Relaxed crystal structures

RbSmO2 (R-3m), relaxed in PBE:
{"group": "R-3m", "cell": {"a": 3.61, "c": 19.79}, "sites": [["Rb", "3a", 0, 0, 0], ["Sm", "3b", 0, 0, 0.5], ["O", "6c", 0, 0, 0.2264]]}

RbScO2 (R-3m), relaxed in PBE:
{"group": "R-3m", "cell": {"a": 3.279, "c": 19.329}, "sites": [["Rb", "3a", 0, 0, 0], ["Sc", "3b", 0, 0, 0.5], ["O", "6c", 0, 0, 0.2225]]}

RbTlO2 (R-3m), relaxed in PBE:
{"group": "R-3m", "cell": {"a": 3.544, "c": 19.367}, "sites": [["Rb", "3a", 0, 0, 0], ["Tl", "3b", 0, 0, 0.5], ["O", "6c", 0, 0, 0.2285]]}

RbRhO2 (R-3m), relaxed in PBE:
{"group": "R-3m", "cell": {"a": 3.279, "c": 17.922}, "sites": [["Rb", "3a", 0, 0, 0], ["Rh", "3b", 0, 0, 0.5], ["O", "6c", 0, 0, 0.2187]]}

RbNbN2 (R-3m), relaxed in PBE:
{"group": "R-3m", "cell": {"a": 3.2, "c": 19.998}, "sites": [["Rb", "3a", 0, 0, 0], ["Nb", "3b", 0, 0, 0.5], ["N", "6c", 0, 0, 0.2204]]}

RbCoO2 (R-3m), relaxed in PBE:
{"group": "R-3m", "cell": {"a": 3.073, "c": 18.109}, "sites": [["Rb", "3a", 0, 0, 0], ["Co", "3b", 0, 0, 0.5], ["O", "6c", 0, 0, 0.2171]]}

RbMoN2 (R-3m), relaxed in PBE:
{"group": "R-3m", "cell": {"a": 3.122, "c": 19.836}, "sites": [["Rb", "3a", 0, 0, 0], ["Mo", "3b", 0, 0, 0.5], ["N", "6c", 0, 0, 0.2215]]}

RbMoN2 (R-3m), no spin, relaxed in PBE:
{"group": "R-3m", "cell": {"a": 3.115, "c": 19.854}, "sites": [["Rb", "3a", 0, 0, 0], ["Mo", "3b", 0, 0, 0.5], ["N", "6c", 0, 0, 0.2216]]}

RbPN2 (R-3m), relaxed in PBE:
{"group": "R-3m", "cell": {"a": 2.885, "c": 19.541}, "sites": [["Rb", "3a", 0, 0, 0], ["P", "3b", 0, 0, 0.5], ["N", "6c", 0, 0, 0.2149]]}

RbTaN2 (R-3m), relaxed in PBE:
{"group": "R-3m", "cell": {"a": 3.2, "c": 20.026}, "sites": [["Rb", "3a", 0, 0, 0], ["Ta", "3b", 0, 0, 0.5], ["N", "6c", 0, 0, 0.2202]]}

RbCrO2 (R-3m), relaxed in PBE:
{"group": "R-3m", "cell": {"a": 3.133, "c": 18.705}, "sites": [["Rb", "3a", 0, 0, 0], ["Cr", "3b", 0, 0, 0.5], ["O", "6c", 0, 0, 0.2199]]}
